Relaxed crystal structures

Cs2Ni3S4 (Fmmm), relaxed in r2SCAN:
{"group": "Fmmm", "cell": {"a": 5.916, "b": 10.046, "c": 14.872}, "sites": [["Cs", "8i", 0, 0, 0.337], ["Ni", "4a", 0, 0, 0], ["Ni", "8e", 0.25, 0.25, 0], ["S", "16m", 0, 0.1676, 0.0953]]}

TlCu3S2 (C2/m), relaxed in r2SCAN:
{"group": "C2/m", "cell": {"a": 14.425, "b": 3.808, "c": 8.417, "beta": 110.99}, "sites": [["Tl", "4i", 0.1393, 0, 0.0504], ["Cu", "4i", 0.0584, 0, 0.4046], ["Cu", "4i", 0.3131, 0, 0.5769], ["Cu", "4i", 0.4115, 0, 0.3625], ["S", "4i", 0.1865, 0, 0.6678], ["S", "4i", 0.4757, 0, 0.7681]]}

Li2Sr3Sc2O5S2 (I4/mmm), relaxed in r2SCAN:
{"group": "I4/mmm", "cell": {"a": 4.088, "c": 26.268}, "sites": [["Sr", "2a", 0, 0, 0], ["Sr", "4e", 0, 0, 0.1416], ["Li", "4d", 0, 0.5, 0.25], ["Sc", "4e", 0, 0, 0.4248], ["O", "2b", 0, 0, 0.5], ["O", "8g", 0, 0.5, 0.0847], ["S", "4e", 0, 0, 0.3026]]}

TlScS2 (P63/mmc), relaxed in r2SCAN:
{"group": "P6_3/mmc", "cell": {"a": 3.785, "c": 14.961}, "sites": [["Tl", "2c", "1/3", "2/3", 0.25], ["Sc", "2a", 0, 0, 0], ["S", "4f", "1/3", "2/3", 0.5945]]}

Cs2S3 (Cmc21), relaxed in r2SCAN:
{"group": "Cmc2_1", "cell": {"a": 7.724, "b": 11.141, "c": 8.168}, "sites": [["Cs", "4a", 0, 0.0752, 0], ["Cs", "4a", 0, 0.395, 0.7704], ["S", "4a", 0, 0.2987, 0.2979], ["S", "8b", 0.2184, 0.3388, 0.1576]]}
